Relaxed structures: Au4In3Sn2Sb

One point defect at a time was put into Au4In3Sn2Sb: In vacancy (site 1 of 3); Sn vacancy (4-fold site). The perfect cell has 30 atoms. Its lattice was held, and the atoms relaxed.

Au4In3Sn2Sb (P3m1), relaxed in r2SCAN (VASP):
{"group": "P3m1", "cell": {"a": 4.548, "c": 13.33}, "sites": [["Au", "1a", 0, 0, 0.2138], ["Au", "1a", 0, 0, 0.9994], ["Au", "1b", "1/3", "2/3", 0.4971], ["Au", "1b", "1/3", "2/3", 0.7144], ["In", "1a", 0, 0, 0.4292], ["In", "1a", 0, 0, 0.7857], ["In", "1b", "1/3", "2/3", 0.9271], ["Sb", "1c", "2/3", "1/3", 0.6086], ["Sn", "1b", "1/3", "2/3", 0.2846], ["Sn", "1c", "2/3", "1/3", 0.1017]]}

Au4In3Sn2Sb (P3m1), relaxed in PBEsol (VASP):
{"group": "P3m1", "cell": {"a": 4.519, "c": 13.203}, "sites": [["Au", "1a", 0, 0, 0.0002], ["Au", "1a", 0, 0, 0.7867], ["Au", "1b", "1/3", "2/3", 0.2867], ["Au", "1b", "1/3", "2/3", 0.5019], ["In", "1a", 0, 0, 0.2141], ["In", "1a", 0, 0, 0.5706], ["In", "1b", "1/3", "2/3", 0.0734], ["Sb", "1c", "2/3", "1/3", 0.3912], ["Sn", "1b", "1/3", "2/3", 0.7154], ["Sn", "1c", "2/3", "1/3", 0.8981]]}

A neutral In vacancy (site 1 of 3) in Au4In3Sn2Sb (P3m1), 30-atom cell, relaxed in r2SCAN (VASP):
{"group": "P31m", "cell": {"a": 7.878, "c": 13.33}, "sites": [["Au", "1a", 0, 0, 0.2079], ["Au", "1a", 0, 0, 0.9942], ["Au", "2b", "1/3", "2/3", 0.0016], ["Au", "2b", "1/3", "2/3", 0.2174], ["Au", "3c", 0, 0.6647, 0.712], ["Au", "3c", 0, 0.6756, 0.4975], ["In", "1a", 0, 0, 0.7822], ["In", "2b", "1/3", "2/3", 0.4311], ["In", "2b", "1/3", "2/3", 0.7849], ["In", "3c", 0, 0.6646, 0.9257], ["Sb", "3c", 0, 0.3209, 0.6029], ["Sn", "3c", 0, 0.337, 0.1041], ["Sn", "3c", 0, 0.682, 0.2914]]}

A neutral In vacancy (site 1 of 3) in Au4In3Sn2Sb (P3m1), 30-atom cell, relaxed in PBEsol (VASP):
{"group": "P31m", "cell": {"a": 7.828, "c": 13.203}, "sites": [["Au", "1a", 0, 0, 0.0052], ["Au", "1a", 0, 0, 0.7927], ["Au", "2b", "1/3", "2/3", 0.7831], ["Au", "2b", "1/3", "2/3", 0.9978], ["Au", "3c", 0, 0.3251, 0.5015], ["Au", "3c", 0, 0.3356, 0.289], ["In", "1a", 0, 0, 0.2177], ["In", "2b", "1/3", "2/3", 0.2149], ["In", "2b", "1/3", "2/3", 0.5689], ["In", "3c", 0, 0.3351, 0.0743], ["Sb", "3c", 0, 0.6774, 0.3976], ["Sn", "3c", 0, 0.318, 0.7088], ["Sn", "3c", 0, 0.6634, 0.8954]]}

A neutral Sn vacancy (4-fold site) in Au4In3Sn2Sb (P3m1), 30-atom cell, relaxed in r2SCAN (VASP):
{"group": "P31m", "cell": {"a": 7.878, "c": 13.33}, "sites": [["Au", "1a", 0, 0, 0.5109], ["Au", "1a", 0, 0, 0.7233], ["Au", "2b", "1/3", "2/3", 0.4943], ["Au", "2b", "1/3", "2/3", 0.7116], ["Au", "3c", 0, 0.3363, 0.2124], ["Au", "3c", 0, 0.3411, 0.0008], ["In", "1a", 0, 0, 0.9336], ["In", "2b", "1/3", "2/3", 0.9267], ["In", "3c", 0, 0.3094, 0.4208], ["In", "3c", 0, 0.3353, 0.7869], ["Sb", "3c", 0, 0.6609, 0.6046], ["Sn", "2b", "1/3", "2/3", 0.286], ["Sn", "3c", 0, 0.6789, 0.1062]]}

A neutral Sn vacancy (4-fold site) in Au4In3Sn2Sb (P3m1), 30-atom cell, relaxed in PBEsol (VASP):
{"group": "P31m", "cell": {"a": 7.828, "c": 13.203}, "sites": [["Au", "1a", 0, 0, 0.2779], ["Au", "1a", 0, 0, 0.4888], ["Au", "2b", "1/3", "2/3", 0.2898], ["Au", "2b", "1/3", "2/3", 0.5046], ["Au", "3c", 0, 0.6591, 0.9988], ["Au", "3c", 0, 0.6648, 0.788], ["In", "1a", 0, 0, 0.0666], ["In", "2b", "1/3", "2/3", 0.0737], ["In", "3c", 0, 0.6648, 0.2134], ["In", "3c", 0, 0.6895, 0.5788], ["Sb", "3c", 0, 0.3378, 0.3955], ["Sn", "2b", "1/3", "2/3", 0.7144], ["Sn", "3c", 0, 0.3221, 0.8929]]}
